Relaxed structures from a DFT study of interstitial Cl in amorphous InGaZnO4 (cooled at 3 K/ps)

They can include metastable forms and reference structures, such as a clean host or a free molecule. Learned potentials proposed many of the starting structures, and made any amorphous part.

A periodic cell (1 Cl, 24 Ga, 24 In, 96 O and 24 Zn atoms, charge -1), relaxed in r2SCAN:
169
Lattice="12.9457 0 0 0 12.9457 0 0 0 12.9457" pbc="T T T"
Zn 1.224 2.521 0.07
O 7.951 3.029 0.073
O 2.361 6.318 0.146
Zn 3.344 7.973 0.112
In 11.197 8.324 0.068
O 8.186 0.006 0.252
O 12.461 6.598 0.44
O 5.221 7.932 0.401
Ga 4.607 12.543 0.611
Ga 11.944 4.749 0.859
O 9.538 7.482 0.877
In 2.311 10.483 0.868
Ga 9.794 0.594 1.026
O 5.154 4.478 0.994
Zn 12.398 11.54 1.028
Zn 7.18 1.537 1.153
O 12.188 9.589 1.327
O 7.659 10.064 1.423
Ga 9.249 3.714 1.504
In 6.301 6.074 1.621
O 4.343 10.845 1.626
In 4.341 2.553 1.678
Zn 5.794 9.421 1.669
O 10.821 12.278 1.812
O 0.969 1.983 1.91
In 1.153 6.784 1.942
O 3.805 0.534 2.009
O 2.37 8.628 1.968
Ga 8.656 8.618 1.975
O 1.167 11.723 2.032
O 0.5 4.834 2.116
O 7.973 4.836 2.197
O 9.125 1.87 2.263
O 10.881 4.161 2.308
O 7.114 7.778 2.491
Zn 1.958 0.513 2.571
O 6.139 1.996 2.691
Ga 1.209 3.419 3.007
O 3.098 3.523 3.144
O 2.975 6.324 3.085
Ga 11.856 9.173 3.079
O 9.936 9.122 3.261
O 12.78 7.636 3.404
Ga 3.241 8.104 3.536
O 4.889 8.907 3.594
Zn 4.506 10.904 3.639
O 5.662 5.782 3.69
Zn 10.973 12.099 3.672
Ga 3.949 5.01 3.882
Zn 1.052 11.309 4.005
Ga 5.893 0.872 4.106
O 12.217 10.657 4.087
Zn 9.235 1.713 4.24
Zn 11.355 4.372 4.151
In 7.788 4.838 4.216
O 5.92 11.995 4.307
O 1.294 0.3 4.53
O 0.128 3.369 4.531
In 6.493 7.748 4.497
O 2.867 10.95 4.723
O 8.469 6.72 4.775
O 11.026 0.734 4.93
O 4.296 1.373 4.912
O 9.476 3.584 4.865
Ga 9.3 9.664 4.912
O 9.424 11.527 4.989
O 7.536 1.038 5.127
O 2.28 7.99 5.061
O 7.478 9.557 5.231
O 11.42 5.929 5.351
In 0.277 7.104 5.396
In 0.053 1.634 5.62
Zn 7.38 11.807 5.6
O 3.911 4.523 5.662
O 6.747 4.115 5.763
In 2.983 12.863 5.851
Ga 9.885 6.751 5.981
Ga 3.847 2.74 6.111
O 10.008 8.607 6.223
Ga 10.411 12.5 6.281
In 2.152 9.56 6.382
Zn 6.907 2.321 6.46
O 6.058 7.375 6.478
O 0.21 8.807 6.555
O 2.248 1.962 6.688
Ga 9.533 3.769 6.736
In 5.534 5.381 6.864
O 0.963 5.756 6.852
O 11.27 3.243 7.014
O 11.461 11.255 7.093
O 1.843 11.459 7.167
O 9.284 5.519 7.254
In 7.241 9.01 7.283
O 5.193 2.486 7.38
Zn 12.641 4.502 7.362
O 7.814 11.292 7.487
O 4.257 12.781 7.54
O 12.84 0.967 7.623
O 9.843 0.553 7.68
O 8.312 2.815 7.72
In 11.482 9.226 7.707
O 3.168 8.368 7.805
O 11.25 7.25 8.247
O 3.985 5.562 8.316
In 2.182 6.548 8.264
In 0.073 11.938 8.321
Zn 11.168 1.843 8.409
O 5.7 9.756 8.424
Ga 4.838 1.224 8.745
Zn 3.178 11.67 8.665
In 1.624 1.819 8.769
O 6.548 5.195 8.766
O 8.114 8.024 8.843
O 0.404 3.457 8.9
Zn 6.46 11.451 8.883
In 8.447 5.993 9.1
Ga 4.381 8.749 9.117
In 9.386 12.094 9.116
O 10.078 9.973 9.324
O 0.094 10.083 9.302
Ga 7.662 2.887 9.421
O 1.675 12.635 9.604
O 3.415 1.865 9.731
Ga 5.046 5.543 9.793
O 3.447 10.187 9.931
O 5.341 12.633 9.888
O 6.049 2.189 9.98
Ga 11.352 7.072 9.998
O 1.685 7.479 10.006
O 11.361 12.454 9.969
O 11.228 2.58 10.224
O 8.51 4.281 10.342
O 5.041 7.412 10.348
Ga 8.921 8.874 10.346
O 8.548 1.463 10.361
Zn 1.601 9.365 10.351
O 12.236 5.59 10.503
O 7.887 11.664 10.467
Ga 12.616 3.79 10.574
Cl 2.254 4.634 10.572
O 9.603 7.074 10.753
In 11.647 10.508 10.851
Zn 4.47 11.283 11.117
O 12.156 8.31 11.17
In 6.854 0.513 11.275
Zn 11.811 0.876 11.288
Zn 4.283 2.534 11.311
O 5.015 4.503 11.281
O 7.402 9.032 11.432
O 0.755 1.374 11.498
Ga 1.502 12.659 11.456
In 9.61 2.897 11.57
In 0.83 6.559 11.638
Ga 6.23 7.7 11.794
O 9.937 9.9 12.004
O 0.121 11.555 12.13
O 2.114 9.186 12.236
O 12.882 3.862 12.432
Zn 6.586 4.201 12.354
O 5.833 11.579 12.425
O 3.044 12.118 12.369
Zn 9.076 6.139 12.467
O 7.117 6.178 12.455
In 7.959 10.87 12.502
O 10.719 1.507 12.728
O 5.469 1.268 12.812
Zn 3.557 4.845 12.764
O 3.145 2.913 12.906
O 10.138 4.573 12.88

A periodic cell (1 Cl, 24 Ga, 24 In, 96 O and 24 Zn atoms, charge -1), relaxed in HSE06:
169
Lattice="12.9457 0 0 0 12.9457 0 0 0 12.9457" pbc="T T T"
Zn 1.237 2.528 0.06
O 7.954 3.05 0.088
O 2.354 6.311 0.148
Zn 3.33 7.966 0.116
In 11.209 8.324 0.063
O 8.195 12.936 0.257
O 12.47 6.596 0.44
O 5.215 7.944 0.394
Ga 4.615 12.557 0.597
Ga 11.945 4.752 0.865
O 9.553 7.494 0.865
In 2.355 10.491 0.89
Ga 9.794 0.595 1.026
O 5.167 4.486 0.995
Zn 12.405 11.52 1.029
Zn 7.186 1.536 1.141
O 12.162 9.579 1.336
O 7.663 10.044 1.389
Ga 9.249 3.714 1.51
In 6.326 6.061 1.637
O 4.36 10.864 1.636
In 4.346 2.556 1.667
Zn 5.795 9.421 1.654
O 10.841 12.302 1.813
O 0.983 1.998 1.903
In 1.154 6.781 1.95
O 3.792 0.55 1.972
O 2.374 8.623 1.974
Ga 8.662 8.616 1.967
O 1.18 11.71 2.024
O 0.494 4.841 2.131
O 7.979 4.826 2.23
O 9.129 1.872 2.262
O 10.881 4.166 2.306
O 7.127 7.769 2.492
Zn 1.952 0.513 2.554
O 6.123 1.966 2.678
Ga 1.216 3.423 3.005
O 3.107 3.532 3.127
O 2.958 6.324 3.111
Ga 11.851 9.161 3.086
O 9.93 9.118 3.264
O 12.797 7.641 3.413
Ga 3.239 8.101 3.543
O 4.89 8.898 3.59
O 5.659 5.789 3.686
Zn 4.52 10.892 3.659
Zn 10.969 12.085 3.669
Ga 3.952 5.011 3.88
Zn 1.059 11.307 3.998
Ga 5.894 0.866 4.109
O 12.222 10.651 4.076
Zn 9.227 1.724 4.239
Zn 11.37 4.372 4.151
In 7.802 4.85 4.241
O 5.933 11.993 4.314
O 1.303 0.293 4.525
O 0.133 3.342 4.525
In 6.496 7.748 4.486
O 2.873 10.949 4.739
O 8.47 6.721 4.793
O 11.031 0.721 4.936
O 4.293 1.354 4.911
O 9.475 3.589 4.886
Ga 9.304 9.652 4.92
O 9.429 11.515 4.997
O 7.528 1.053 5.126
O 2.279 8.007 5.068
O 7.489 9.534 5.249
O 11.431 5.941 5.335
In 0.283 7.112 5.407
In 0.058 1.61 5.601
Zn 7.391 11.799 5.604
O 3.921 4.505 5.654
O 6.742 4.141 5.77
In 2.977 12.856 5.852
Ga 9.901 6.751 5.978
Ga 3.852 2.724 6.104
O 10.047 8.599 6.204
Ga 10.417 12.497 6.281
In 2.147 9.56 6.392
Zn 6.918 2.347 6.464
O 6.038 7.377 6.452
O 0.212 8.815 6.549
O 2.248 1.956 6.677
Ga 9.543 3.779 6.753
In 5.518 5.397 6.856
O 0.955 5.782 6.882
O 11.27 3.259 7.043
O 11.446 11.251 7.116
O 1.82 11.455 7.162
O 9.304 5.53 7.262
In 7.215 8.99 7.284
O 5.192 2.46 7.365
Zn 12.66 4.498 7.403
O 7.816 11.269 7.491
O 4.225 12.779 7.542
O 12.837 0.956 7.6
O 9.834 0.53 7.686
O 8.314 2.834 7.734
In 11.493 9.221 7.703
O 3.145 8.38 7.829
O 3.981 5.591 8.313
In 2.177 6.562 8.287
O 11.272 7.263 8.257
In 0.061 11.934 8.326
Zn 11.161 1.831 8.406
O 5.694 9.746 8.423
Ga 4.829 1.217 8.737
In 1.624 1.803 8.74
O 6.536 5.235 8.748
Zn 3.142 11.672 8.663
O 8.121 8.02 8.824
O 0.41 3.425 8.924
Zn 6.471 11.429 8.899
In 8.44 5.993 9.087
Ga 4.369 8.763 9.128
In 9.397 12.033 9.081
O 10.081 9.953 9.319
O 0.09 10.087 9.312
Ga 7.651 2.89 9.432
O 1.646 12.648 9.606
O 3.401 1.857 9.708
Ga 5.046 5.571 9.784
O 3.438 10.197 9.927
O 5.351 12.637 9.874
O 6.031 2.195 9.967
Ga 11.361 7.07 10.001
O 1.674 7.459 10.04
O 11.344 12.442 9.963
O 11.208 2.58 10.23
O 8.486 4.296 10.343
Ga 8.926 8.858 10.34
O 8.515 1.499 10.4
O 5.043 7.429 10.352
Zn 1.592 9.348 10.377
O 12.236 5.574 10.483
O 7.901 11.683 10.457
Ga 12.601 3.77 10.581
Cl 2.266 4.63 10.555
O 9.604 7.064 10.733
In 11.638 10.503 10.843
Zn 4.449 11.313 11.111
O 12.15 8.305 11.174
In 6.846 0.513 11.265
Zn 11.786 0.868 11.29
Zn 4.272 2.568 11.27
O 5.022 4.527 11.268
O 7.405 9.033 11.414
O 0.73 1.359 11.529
Ga 1.48 12.653 11.462
In 9.595 2.91 11.576
In 0.824 6.491 11.643
Ga 6.231 7.712 11.803
O 9.936 9.894 11.987
O 0.091 11.555 12.118
O 2.158 9.234 12.25
O 12.9 3.889 12.429
Zn 6.588 4.222 12.355
O 5.832 11.581 12.413
O 3.036 12.133 12.365
Zn 9.082 6.148 12.461
O 7.12 6.195 12.474
In 7.961 10.873 12.483
O 10.695 1.517 12.723
O 5.491 1.26 12.806
Zn 3.574 4.851 12.763
O 3.165 2.922 12.892
O 10.14 4.575 12.883

A periodic cell (24 Ga, 24 In, 96 O and 24 Zn atoms), relaxed in r2SCAN:
168
Lattice="12.9457 0 0 0 12.9457 0 0 0 12.9457" pbc="T T T"
O 7.91 3.075 0.013
Zn 3.29 7.949 0.01
In 11.135 8.362 0.049
Zn 1.174 2.539 0.082
O 2.304 6.274 0.063
O 8.163 0.045 0.213
O 5.162 7.92 0.357
O 12.385 6.643 0.481
Ga 4.571 12.55 0.581
O 9.469 7.505 0.832
In 2.271 10.482 0.81
Ga 11.912 4.79 0.887
Ga 9.768 0.642 0.994
O 5.141 4.468 0.971
Zn 12.372 11.573 1.011
Zn 7.149 1.588 1.115
O 12.122 9.626 1.303
O 7.628 10.09 1.396
Ga 9.216 3.739 1.472
In 6.273 6.089 1.578
Zn 5.753 9.43 1.622
O 4.306 10.854 1.591
In 4.297 2.553 1.656
O 10.802 12.338 1.789
O 0.921 2.006 1.91
In 1.123 6.816 1.919
O 2.338 8.625 1.913
O 3.758 0.546 1.973
Ga 8.609 8.635 1.961
O 1.148 11.72 2.011
O 0.46 4.875 2.135
O 9.09 1.911 2.238
O 7.936 4.853 2.166
O 10.835 4.201 2.312
O 7.046 7.808 2.438
Zn 1.911 0.521 2.551
O 6.104 2.015 2.663
Ga 1.169 3.443 3.002
O 3.061 3.545 3.114
O 2.931 6.347 3.067
Ga 11.807 9.223 3.059
O 9.891 9.132 3.255
O 12.733 7.675 3.365
Ga 3.214 8.135 3.492
O 5.621 5.787 3.649
O 4.855 8.935 3.556
Zn 4.475 10.929 3.608
Zn 10.982 12.191 3.652
Ga 3.908 5.028 3.859
Zn 1.035 11.324 3.999
Ga 5.867 0.894 4.081
O 12.18 10.71 4.058
Zn 9.218 1.752 4.229
Zn 11.314 4.376 4.17
In 7.708 4.822 4.178
O 5.882 12.02 4.3
O 1.292 0.322 4.527
O 0.076 3.39 4.51
In 6.432 7.766 4.457
O 8.391 6.736 4.655
O 2.846 10.959 4.723
O 11.03 0.802 4.934
O 4.275 1.398 4.903
O 9.452 3.622 4.89
Ga 9.265 9.726 4.895
O 2.286 8.036 5.041
O 9.404 11.581 4.974
O 7.51 1.071 5.102
O 7.443 9.569 5.2
In 0.311 7.152 5.309
O 11.352 5.981 5.388
O 3.867 4.542 5.644
Zn 7.355 11.843 5.582
In 0.145 1.704 5.656
O 6.715 4.147 5.771
In 2.986 12.86 5.841
Ga 9.756 6.817 5.862
Ga 3.818 2.757 6.102
O 9.95 8.64 6.216
Ga 10.406 12.557 6.254
Zn 6.856 2.333 6.439
O 5.999 7.376 6.446
O 0.146 8.871 6.438
In 2.117 9.573 6.404
O 2.22 1.985 6.687
Ga 9.434 3.858 6.757
O 0.817 5.792 6.802
In 5.457 5.389 6.866
O 11.419 11.308 7.12
O 9.172 5.643 7.206
In 7.182 9.027 7.245
O 1.792 11.49 7.157
O 11.173 3.572 7.278
O 5.156 2.506 7.38
Zn 11.981 5.319 7.354
O 7.799 11.294 7.468
O 4.219 12.797 7.551
O 9.815 0.594 7.664
O 12.807 1.121 7.684
O 8.245 2.843 7.702
In 11.481 9.227 7.658
O 2.998 8.316 7.88
O 11.386 7.145 8.202
O 3.865 5.452 8.347
In 2.058 6.397 8.258
O 5.606 9.786 8.331
In 0.039 12.002 8.329
Zn 11.067 1.942 8.36
Zn 3.108 11.704 8.671
Ga 4.817 1.241 8.75
In 1.615 1.944 8.79
O 6.458 5.245 8.769
O 8.063 8.081 8.824
Zn 6.433 11.447 8.856
In 9.395 12.05 9.044
In 8.346 6.044 9.082
Ga 4.316 8.765 9.07
O 0.107 10.047 9.247
O 10.113 9.914 9.273
Ga 7.643 2.896 9.414
O 1.009 3.806 9.354
O 1.619 12.696 9.598
O 3.408 1.849 9.759
Ga 4.958 5.581 9.787
O 3.395 10.193 9.911
O 5.356 12.653 9.87
O 6.035 2.227 10
Ga 11.285 7.078 9.987
O 11.346 12.43 9.951
O 1.727 7.213 10.105
O 11.296 2.594 10.201
O 8.556 1.498 10.344
O 8.507 4.315 10.283
O 4.995 7.444 10.306
Ga 8.885 8.917 10.334
Zn 1.574 9.192 10.287
O 7.901 11.659 10.424
O 12.098 5.561 10.492
Ga 12.64 3.796 10.582
O 9.549 7.1 10.708
In 11.67 10.485 10.813
O 12.134 8.282 11.147
Zn 4.446 11.3 11.075
In 6.859 0.53 11.254
Zn 11.765 0.861 11.265
Zn 4.252 2.501 11.333
O 4.808 4.543 11.264
O 7.358 9.053 11.415
Ga 1.466 12.673 11.45
In 9.607 2.943 11.524
O 0.689 1.369 11.57
In 0.675 6.442 11.684
Ga 6.187 7.718 11.757
O 9.908 9.905 11.936
O 0.103 11.537 12.114
O 2.057 9.167 12.186
Zn 6.478 4.204 12.303
O 3.018 12.12 12.336
O 0.077 4.07 12.417
Zn 9.029 6.142 12.434
O 7.063 6.166 12.38
O 5.812 11.609 12.39
In 7.929 10.894 12.478
O 10.703 1.567 12.703
O 5.423 1.297 12.785
Zn 3.528 4.856 12.82
O 3.081 2.959 12.872
O 10.139 4.592 12.86
